Relaxed crystal structures

CsVCl3 (P63/mmc), relaxed in PBE:
{"group": "P6_3/mmc", "cell": {"a": 7.456, "c": 5.966}, "sites": [["Cs", "2c", "1/3", "2/3", 0.25], ["V", "2a", 0, 0, 0], ["Cl", "6h", 0.8468, 0.6936, 0.25]]}

CsNbCl3 (P63/mmc), relaxed in PBE:
{"group": "P6_3/mmc", "cell": {"a": 7.79, "c": 5.6}, "sites": [["Cs", "2c", "1/3", "2/3", 0.25], ["Nb", "2a", 0, 0, 0], ["Cl", "6h", 0.8382, 0.6764, 0.25]]}

CsNbI3 (P63/mmc), relaxed in PBE:
{"group": "P6_3/mmc", "cell": {"a": 8.604, "c": 6.401}, "sites": [["Cs", "2c", "1/3", "2/3", 0.25], ["Nb", "2a", 0, 0, 0], ["I", "6h", 0.8361, 0.6722, 0.25]]}

CsNbI3 (P63/mmc), relaxed in PBE:
{"group": "P6_3/mmc", "cell": {"a": 8.459, "c": 6.653}, "sites": [["Cs", "2c", "1/3", "2/3", 0.25], ["Nb", "2a", 0, 0, 0], ["I", "6h", 0.8377, 0.6754, 0.25]]}

CsCrCl3 (P63/mmc), relaxed in PBE:
{"group": "P6_3/mmc", "cell": {"a": 7.441, "c": 6.111}, "sites": [["Cs", "2c", "1/3", "2/3", 0.25], ["Cr", "2a", 0, 0, 0], ["Cl", "6h", 0.8464, 0.6928, 0.25]]}

TlVCl3 (P63/mmc), relaxed in PBE:
{"group": "P6_3/mmc", "cell": {"a": 7.114, "c": 5.9}, "sites": [["Tl", "2c", "1/3", "2/3", 0.25], ["V", "2a", 0, 0, 0], ["Cl", "6h", 0.8396, 0.6792, 0.25]]}

NaVCl3 (Cmcm), relaxed in PBE:
{"group": "Cmcm", "cell": {"a": 7.075, "b": 12.26, "c": 5.805}, "sites": [["Na", "4c", 0, 0.2701, 0.25], ["V", "4a", 0, 0, 0], ["Cl", "4c", 0, 0.8363, 0.25], ["Cl", "8g", 0.2394, 0.085, 0.25]]}
